Relaxed structures from a DFT study of the reaction O-H* + Hf(NMe2)4 → O-Hf(NMe2)3* + HNMe2 (first ligand exchange) on hydroxylated monoclinic ZrO2(001), with 7.5 bridging OH per nm²

They can include metastable forms and reference structures, such as a clean host or a free molecule. Learned potentials proposed many of the starting structures, and made any amorphous part.

A slab (C6H33HfN3O72Zr32), relaxed in r2SCAN+rVV10 with the first 36 atoms held:
147
Lattice="10.2553 0 0 0 10.4642 0 0 0 32.5" pbc="T T F"
H 3.344 1.965 6.001
H 8.471 1.965 6.001
H 3.344 7.197 6
H 8.47 7.197 6.002
O 3.894 1.322 6.456
O 9.021 1.323 6.457
O 3.893 6.554 6.456
O 9.021 6.554 6.456
H 0.603 0.282 6.557
H 5.73 0.278 6.562
H 0.602 5.511 6.561
H 5.73 5.51 6.561
O 4.349 3.903 6.783
O 9.478 3.904 6.783
O 4.349 9.136 6.783
O 9.477 9.136 6.783
O 1.222 0.825 7.076
O 6.349 0.824 7.077
O 1.222 6.057 7.077
O 6.349 6.056 7.077
Zr 3.026 5.014 7.702
Zr 8.153 5.014 7.702
Zr 3.026 10.246 7.702
Zr 8.154 10.246 7.702
Zr 5.121 2.435 7.93
Zr 10.249 2.435 7.93
Zr 5.122 7.667 7.93
Zr 10.249 7.667 7.93
O 1.74 3.493 8.247
O 6.868 3.492 8.246
O 1.74 8.725 8.247
O 6.868 8.724 8.246
O 3.649 1.244 9.036
O 8.777 1.244 9.037
O 3.649 6.476 9.036
O 8.777 6.476 9.037
O 4.072 3.925 9.342
O 9.194 3.926 9.345
O 4.069 9.157 9.333
O 9.197 9.155 9.334
O 0.863 1.638 9.838
O 5.986 1.644 9.843
O 0.86 6.869 9.844
O 5.988 6.872 9.853
Zr 2.497 2.8 10.239
Zr 7.616 2.809 10.247
Zr 2.497 8.028 10.233
Zr 7.628 8.032 10.24
Zr 4.756 0.224 10.667
Zr 9.884 0.225 10.67
Zr 4.774 5.449 10.688
Zr 9.884 5.457 10.678
O 1.315 4.288 10.989
O 6.448 4.287 11.014
O 1.306 9.508 10.988
O 6.44 9.516 10.984
O 3.188 1.335 11.616
O 8.311 1.341 11.626
O 3.192 6.569 11.633
O 8.314 6.567 11.639
O 3.661 3.877 11.929
O 8.789 3.89 11.942
O 3.654 9.113 11.907
O 8.786 9.102 11.915
O 0.396 0.928 12.548
O 5.529 0.926 12.558
O 5.526 6.147 12.597
O 0.406 6.159 12.568
Zr 2.088 4.989 12.868
Zr 7.25 5.006 12.932
Zr 2.081 10.226 12.862
Zr 7.218 10.219 12.865
Zr 4.363 2.419 13.309
Zr 9.457 2.423 13.309
Zr 9.455 7.638 13.32
Zr 4.337 7.664 13.292
O 0.895 3.531 13.657
O 6.029 3.55 13.692
O 0.868 8.777 13.7
O 5.992 8.782 13.671
O 2.79 1.282 14.191
O 7.88 1.297 14.213
O 2.75 6.531 14.234
O 7.908 6.545 14.252
O 3.221 3.981 14.519
O 3.201 9.209 14.48
O 8.33 9.212 14.476
O 8.38 4 14.575
O 10.22 1.692 15.248
O 5.078 1.772 15.328
O 5.016 7.026 15.331
O 10.208 6.995 15.362
Zr 1.666 2.774 15.568
Zr 6.867 2.796 15.611
Zr 1.709 8.01 15.578
Zr 6.838 7.986 15.596
Zr 3.809 0.222 15.83
Zr 8.922 0.201 15.829
Zr 3.829 5.453 15.815
Zr 9.017 5.459 16.095
O 0.542 4.254 16.449
O 5.621 4.455 16.387
O 0.531 9.682 16.384
O 5.625 9.658 16.415
O 2.479 1.318 16.762
O 7.596 1.291 16.773
H 6.256 5.11 16.766
O 2.383 6.431 16.827
O 7.427 6.482 16.771
H 1.149 10.298 16.826
H 6.253 10.25 16.871
O 2.958 9.068 17.042
O 8.085 9.083 17.026
O 8.032 3.833 17.139
O 3.011 3.876 17.139
H 3.571 3.205 17.543
H 3.568 8.472 17.488
H 8.64 8.452 17.49
H 8.519 3.138 17.593
H 0.045 2.112 17.815
H 0.438 8.012 18.056
Hf 1.449 4.944 18.262
N 9.843 6.071 18.397
C 10.124 7.454 18.799
C 0.169 2.105 18.901
H 9.194 8.004 19.012
H 0.742 1.201 19.157
H 4.339 7.117 19.214
H 8.689 4.513 19.284
H 7.936 6.111 19.316
H 2.667 7.714 19.301
H 9.424 1.992 19.354
N 0.823 3.313 19.354
C 8.888 5.572 19.406
N 2.863 5.644 19.615
H 4.802 4.792 19.734
C 3.364 6.993 19.729
H 0.43 7.492 19.745
H 3.466 3.682 20.099
C 3.808 4.714 20.208
H 9.279 5.732 20.42
C 0.881 3.3 20.808
H 3.534 7.278 20.778
H 1.453 2.438 21.183
H 10.126 3.227 21.238
H 1.343 4.211 21.189
H 3.951 4.902 21.283

A slab (C6H33HfN3O72Zr32), relaxed in r2SCAN+rVV10 with the first 36 atoms held:
147
Lattice="10.2553 0 0 0 10.4642 0 0 0 32.5" pbc="T T F"
H 3.344 1.965 6.001
H 8.471 1.965 6.001
H 3.344 7.197 6
H 8.47 7.197 6.002
O 3.894 1.322 6.456
O 9.021 1.323 6.457
O 3.893 6.554 6.456
O 9.021 6.554 6.456
H 0.603 0.282 6.557
H 5.73 0.278 6.562
H 0.602 5.511 6.561
H 5.73 5.51 6.561
O 4.349 3.903 6.783
O 9.478 3.904 6.783
O 4.349 9.136 6.783
O 9.477 9.136 6.783
O 1.222 0.825 7.076
O 6.349 0.824 7.077
O 1.222 6.057 7.077
O 6.349 6.056 7.077
Zr 3.026 5.014 7.702
Zr 8.153 5.014 7.702
Zr 3.026 10.246 7.702
Zr 8.154 10.246 7.702
Zr 5.121 2.435 7.93
Zr 10.249 2.435 7.93
Zr 5.122 7.667 7.93
Zr 10.249 7.667 7.93
O 1.74 3.493 8.247
O 6.868 3.492 8.246
O 1.74 8.725 8.247
O 6.868 8.724 8.246
O 3.649 1.244 9.036
O 8.777 1.244 9.037
O 3.649 6.476 9.036
O 8.777 6.476 9.037
O 4.072 3.926 9.341
O 9.195 3.926 9.344
O 4.068 9.157 9.334
O 9.197 9.155 9.335
O 0.864 1.636 9.839
O 5.985 1.646 9.845
O 0.86 6.868 9.843
O 5.986 6.876 9.854
Zr 2.498 2.8 10.238
Zr 7.617 2.809 10.247
Zr 2.496 8.028 10.234
Zr 7.628 8.032 10.24
Zr 4.757 0.224 10.668
Zr 9.885 0.224 10.67
Zr 4.773 5.449 10.686
Zr 9.883 5.457 10.678
O 1.314 4.288 10.988
O 6.454 4.295 11.005
O 1.304 9.504 10.994
O 6.443 9.518 10.982
O 3.186 1.335 11.62
O 8.313 1.341 11.625
O 3.192 6.571 11.63
O 8.313 6.566 11.64
O 3.66 3.876 11.923
O 8.791 3.888 11.94
O 3.653 9.116 11.91
O 8.787 9.098 11.917
O 0.396 0.925 12.551
O 5.529 0.921 12.555
O 5.522 6.143 12.6
O 0.406 6.16 12.569
Zr 2.088 4.989 12.864
Zr 7.249 5.007 12.928
Zr 2.078 10.222 12.87
Zr 7.221 10.22 12.863
Zr 4.355 2.411 13.303
Zr 9.464 2.426 13.309
Zr 9.452 7.635 13.326
Zr 4.341 7.67 13.291
O 0.897 3.532 13.659
O 6.033 3.534 13.665
O 0.864 8.776 13.714
O 5.998 8.785 13.667
O 2.781 1.276 14.199
O 7.888 1.297 14.212
O 2.752 6.531 14.227
O 7.904 6.546 14.253
O 3.223 3.973 14.51
O 3.199 9.207 14.489
O 8.335 9.214 14.482
O 8.38 4 14.569
O 10.229 1.696 15.26
O 5.077 1.765 15.314
O 5.021 7.043 15.324
O 10.209 6.983 15.377
Zr 1.666 2.785 15.582
Zr 6.863 2.789 15.585
Zr 1.709 8.004 15.584
Zr 6.843 7.996 15.6
Zr 3.804 0.226 15.838
Zr 8.923 0.209 15.835
Zr 3.849 5.453 15.785
Zr 9.011 5.442 16.099
O 5.646 4.475 16.322
O 0.551 4.269 16.443
O 0.515 9.661 16.402
O 5.614 9.664 16.417
H 6.275 5.124 16.722
O 7.594 1.299 16.773
O 2.511 1.36 16.783
O 2.403 6.423 16.819
O 7.437 6.502 16.781
H 1.129 10.238 16.892
H 6.246 10.254 16.87
O 8.067 9.112 17.031
O 7.993 3.83 17.116
O 3.075 3.938 17.148
O 2.934 9.076 17.052
H 3.555 3.2 17.539
H 8.609 8.495 17.529
H 3.494 8.491 17.57
H 8.366 3.138 17.666
H 0.149 7.926 18.045
H 9.975 2.416 18.094
Hf 1.482 4.983 18.248
N 9.774 5.919 18.419
H 4.284 6.654 18.534
H 0.795 1.226 18.824
C 9.891 7.329 18.801
C 0.279 2.181 19.005
H 8.894 7.754 18.992
H 7.84 5.653 19.247
N 1.223 3.235 19.317
H 8.887 4.23 19.376
C 8.87 5.315 19.415
C 3.867 6.72 19.544
N 2.641 5.971 19.655
H 0.191 7.455 19.74
H 9.81 2.013 19.818
H 3.727 7.79 19.781
H 2.684 1.849 19.954
H 4.641 6.345 20.231
C 2.163 2.752 20.312
H 9.17 5.61 20.429
H 2.912 3.511 20.539
C 2.153 6.008 21.021
H 1.236 5.418 21.125
H 1.658 2.478 21.251
H 1.93 7.036 21.348
H 2.886 5.597 21.733

A slab (C6H33HfN3O72Zr32), relaxed in r2SCAN+rVV10 with the first 36 atoms held:
147
Lattice="10.2553 0 0 0 10.4642 0 0 0 32.5" pbc="T T F"
H 3.344 1.965 6.001
H 8.471 1.965 6.001
H 3.344 7.197 6
H 8.47 7.197 6.002
O 3.894 1.322 6.456
O 9.021 1.323 6.457
O 3.894 6.554 6.456
O 9.021 6.554 6.456
H 0.603 0.282 6.557
H 5.73 0.278 6.562
H 0.602 5.511 6.561
H 5.73 5.51 6.561
O 4.349 3.903 6.783
O 9.478 3.904 6.783
O 4.349 9.136 6.783
O 9.477 9.136 6.783
O 1.222 0.825 7.076
O 6.349 0.824 7.078
O 1.222 6.057 7.077
O 6.349 6.056 7.077
Zr 3.026 5.014 7.702
Zr 8.153 5.014 7.702
Zr 3.026 10.246 7.702
Zr 8.154 10.246 7.702
Zr 5.121 2.435 7.93
Zr 10.249 2.435 7.93
Zr 5.122 7.667 7.93
Zr 10.249 7.667 7.93
O 1.74 3.493 8.247
O 6.868 3.492 8.246
O 1.74 8.725 8.247
O 6.868 8.724 8.246
O 3.649 1.244 9.036
O 8.777 1.244 9.037
O 3.649 6.476 9.036
O 8.777 6.476 9.036
O 4.073 3.925 9.34
O 9.194 3.926 9.345
O 4.069 9.157 9.334
O 9.197 9.154 9.335
O 0.862 1.639 9.842
O 5.985 1.646 9.846
O 0.858 6.871 9.847
O 5.986 6.875 9.854
Zr 2.497 2.801 10.238
Zr 7.617 2.808 10.246
Zr 2.497 8.028 10.234
Zr 7.627 8.032 10.24
Zr 4.757 0.224 10.668
Zr 9.885 0.223 10.67
Zr 4.772 5.449 10.687
Zr 9.882 5.457 10.679
O 1.316 4.293 10.984
O 6.453 4.293 11.007
O 1.308 9.507 10.988
O 6.444 9.519 10.982
O 3.186 1.336 11.619
O 8.313 1.34 11.625
O 3.192 6.57 11.632
O 8.312 6.568 11.639
O 3.661 3.877 11.922
O 8.789 3.887 11.941
O 3.656 9.113 11.909
O 8.787 9.101 11.917
O 0.392 0.915 12.553
O 5.527 0.921 12.559
O 5.525 6.142 12.597
O 0.399 6.153 12.577
Zr 2.086 4.986 12.866
Zr 7.248 5.004 12.926
Zr 2.081 10.222 12.867
Zr 7.22 10.22 12.864
Zr 4.352 2.414 13.305
Zr 9.463 2.419 13.306
Zr 9.456 7.643 13.324
Zr 4.339 7.664 13.292
O 0.905 3.511 13.64
O 6.033 3.54 13.675
O 0.874 8.769 13.702
O 6.001 8.776 13.664
O 2.778 1.276 14.197
O 7.883 1.299 14.211
O 2.748 6.53 14.23
O 7.912 6.537 14.254
O 3.221 3.973 14.506
O 3.203 9.206 14.488
O 8.334 9.219 14.484
O 8.391 3.988 14.575
O 10.212 1.701 15.267
O 5.064 1.777 15.314
O 5.024 7.027 15.322
O 10.198 7.017 15.378
Zr 1.658 2.777 15.577
Zr 6.86 2.777 15.59
Zr 1.712 8.007 15.586
Zr 6.836 8 15.602
Zr 3.803 0.223 15.836
Zr 8.908 0.213 15.847
Zr 3.839 5.447 15.793
Zr 9.01 5.453 16.055
O 0.57 4.315 16.374
O 5.634 4.47 16.366
O 0.516 9.662 16.393
O 5.616 9.667 16.407
H 6.279 5.176 16.636
O 7.506 1.244 16.75
O 2.499 1.346 16.778
O 2.401 6.425 16.827
O 7.422 6.49 16.772
H 6.253 10.298 16.806
H 1.128 10.253 16.869
O 8.076 9.094 17.035
O 8.051 3.815 17.068
O 3.061 3.917 17.136
O 2.939 9.075 17.052
H 3.549 3.185 17.531
H 8.651 8.468 17.481
H 3.497 8.485 17.567
H 7.667 3.914 17.942
H 0.189 7.909 18.043
H 9.65 2.563 18.158
Hf 1.447 4.952 18.219
N 9.762 5.918 18.416
H 0.537 1.253 18.547
H 4.26 6.613 18.55
C 9.919 7.325 18.801
C 0.093 2.196 18.913
H 8.937 7.783 18.996
N 1.128 3.17 19.205
H 7.825 5.688 19.254
H 8.884 4.247 19.402
C 8.855 5.335 19.417
H 2.575 1.686 19.603
C 3.862 6.615 19.571
N 2.638 5.86 19.657
H 0.231 7.432 19.736
H 9.768 1.938 19.814
H 3.728 7.668 19.874
C 2.126 2.576 20.074
H 4.649 6.198 20.22
H 2.924 3.288 20.295
H 9.148 5.64 20.43
H 1.689 2.249 21.03
C 2.177 5.808 21.032
H 1.266 5.207 21.116
H 1.954 6.812 21.428
H 2.927 5.358 21.702

A slab (C6H33HfN3O72Zr32), relaxed in r2SCAN+rVV10 with the first 36 atoms held:
147
Lattice="10.2553 0 0 0 10.4642 0 0 0 32.5" pbc="T T F"
H 3.344 1.965 6.001
H 8.471 1.965 6.001
H 3.344 7.197 6
H 8.47 7.197 6.002
O 3.894 1.322 6.456
O 9.021 1.323 6.457
O 3.893 6.554 6.456
O 9.021 6.554 6.456
H 0.603 0.282 6.557
H 5.73 0.278 6.562
H 0.602 5.511 6.561
H 5.73 5.51 6.561
O 4.349 3.903 6.783
O 9.478 3.904 6.783
O 4.349 9.136 6.783
O 9.477 9.136 6.783
O 1.222 0.825 7.076
O 6.349 0.824 7.077
O 1.222 6.057 7.077
O 6.349 6.056 7.077
Zr 3.026 5.014 7.702
Zr 8.153 5.014 7.702
Zr 3.026 10.246 7.702
Zr 8.154 10.246 7.702
Zr 5.121 2.435 7.93
Zr 10.249 2.435 7.93
Zr 5.122 7.667 7.93
Zr 10.249 7.667 7.93
O 1.74 3.493 8.247
O 6.868 3.492 8.246
O 1.74 8.725 8.247
O 6.868 8.724 8.246
O 3.649 1.244 9.036
O 8.777 1.244 9.037
O 3.649 6.476 9.036
O 8.777 6.476 9.037
O 4.066 3.925 9.343
O 9.2 3.925 9.34
O 4.069 9.158 9.334
O 9.198 9.156 9.335
O 0.859 1.639 9.839
O 0.865 6.865 9.843
O 5.985 1.647 9.851
O 5.983 6.878 9.854
Zr 2.49 2.803 10.243
Zr 7.624 2.805 10.241
Zr 2.499 8.03 10.236
Zr 7.627 8.031 10.237
Zr 4.756 0.226 10.672
Zr 9.881 0.224 10.67
Zr 4.763 5.451 10.679
Zr 9.898 5.45 10.682
O 1.313 4.273 11.021
O 6.45 4.295 10.984
O 1.312 9.517 10.982
O 6.44 9.52 10.982
O 3.184 1.341 11.619
O 8.31 1.336 11.628
O 3.187 6.566 11.636
O 8.32 6.565 11.63
O 3.66 3.884 11.935
O 8.789 3.876 11.926
O 3.659 9.103 11.907
O 8.782 9.108 11.914
O 0.41 0.941 12.549
O 5.501 0.902 12.586
O 5.521 6.133 12.584
O 0.413 6.162 12.569
Zr 2.116 5.013 12.91
Zr 7.225 4.988 12.89
Zr 2.097 10.232 12.853
Zr 7.201 10.207 12.871
Zr 4.342 2.443 13.321
Zr 9.458 2.408 13.301
Zr 9.452 7.635 13.302
Zr 4.349 7.652 13.303
O 6.044 3.507 13.651
O 0.857 3.583 13.722
O 6.023 8.74 13.666
O 0.873 8.787 13.666
O 2.76 1.304 14.198
O 7.88 1.276 14.212
O 7.896 6.504 14.228
O 2.783 6.566 14.248
O 3.227 4.029 14.538
O 8.366 3.961 14.521
O 3.228 9.218 14.474
O 8.335 9.189 14.494
O 10.177 1.725 15.29
O 5.049 1.802 15.347
O 10.191 6.99 15.294
O 5.071 7.014 15.367
Zr 1.688 8.016 15.535
Zr 1.636 2.799 15.585
Zr 6.864 2.757 15.596
Zr 6.877 7.968 15.62
Zr 3.804 0.222 15.806
Zr 8.904 0.189 15.848
Zr 9.015 5.379 15.907
Zr 3.883 5.489 15.973
O 5.71 4.435 16.302
O 5.664 9.682 16.33
O 0.493 9.695 16.378
O 0.509 4.349 16.61
H 1.134 10.401 16.63
O 2.396 1.245 16.741
O 2.232 6.441 16.744
O 7.578 1.29 16.791
O 7.657 6.505 16.792
H 6.263 10.272 16.826
H 6.299 4.971 16.865
O 2.997 3.711 17.008
O 2.954 9.073 16.977
O 8.059 3.845 17.11
O 8.081 9.09 17.08
H 3.484 3.009 17.448
H 8.601 3.18 17.545
H 8.612 8.441 17.551
H 2.551 9.304 17.819
H 0.341 7.863 17.993
Hf 1.706 5.019 18.253
N 3.931 5.577 18.434
H 3.504 7.633 18.53
H 4.854 3.672 18.697
H 5.197 7.238 18.847
C 4.157 6.909 19.003
H 10.041 2.125 19.116
C 4.856 4.676 19.123
H 5.891 5.041 19.053
C 0.196 7.671 19.057
H 9.38 7.81 19.281
H 2.075 1.323 19.391
H 9.69 3.852 19.359
N 0.635 6.347 19.425
N 1.488 3.351 19.455
H 0.731 8.462 19.611
H 3.376 2.474 19.734
C 0.088 3.03 19.673
C 2.32 2.263 19.909
H 3.975 6.917 20.088
H 4.615 4.592 20.192
H 10.125 2.84 20.735
C 0.297 6.112 20.821
H 2.198 2.086 20.988
H 9.464 6.135 20.982
H 0.68 5.149 21.156
H 0.735 6.891 21.463
